Relaxed crystal structures

Cu2CrO4 (I41/amd), relaxed in r2SCAN:
{"group": "I4_1/amd", "origin": 2, "cell": {"a": 5.589, "c": 9.524}, "sites": [["Cr", "4a", 0, 0.75, 0.125], ["Cu", "8d", 0, 0, 0.5], ["O", "16h", 0, 0.4967, 0.2309]]}

CuMnO4 (Cmcm), relaxed in r2SCAN:
{"group": "Cmcm", "cell": {"a": 5.498, "b": 7.925, "c": 6.279}, "sites": [["Cu", "4a", 0, 0, 0], ["Mn", "4c", 0, 0.3576, 0.25], ["O", "8f", 0, 0.2386, 0.0388], ["O", "8g", 0.2498, 0.9724, 0.25]]}

Cu2Ni3O5 (R-3m), relaxed in r2SCAN:
{"group": "R-3m", "cell": {"a": 2.954, "c": 36.153}, "sites": [["Ni", "3a", 0, 0, 0], ["Ni", "6c", 0, 0, 0.3996], ["Cu", "6c", 0, 0, 0.2003], ["O", "3b", 0, 0, 0.5], ["O", "6c", 0, 0, 0.0983], ["O", "6c", 0, 0, 0.3003]]}

Cu3Fe3O8 (R-3m), relaxed in r2SCAN:
{"group": "R-3m", "cell": {"a": 5.861, "c": 14.411}, "sites": [["Cu", "9e", 0.5, 0, 0], ["Fe", "3b", 0, 0, 0.5], ["Fe", "6c", 0, 0, 0.1295], ["O", "6c", 0, 0, 0.2622], ["O", "18h", 0.4948, 0.5052, 0.2468]]}

Cu3Co2ScO8 (R-3m), relaxed in r2SCAN:
{"group": "R-3m", "cell": {"a": 5.892, "c": 14.527}, "sites": [["Cu", "9e", 0.5, 0, 0], ["Sc", "3b", 0, 0, 0.5], ["Co", "6c", 0, 0, 0.1188], ["O", "6c", 0, 0, 0.2426], ["O", "18h", 0.4916, 0.5084, 0.2581]]}
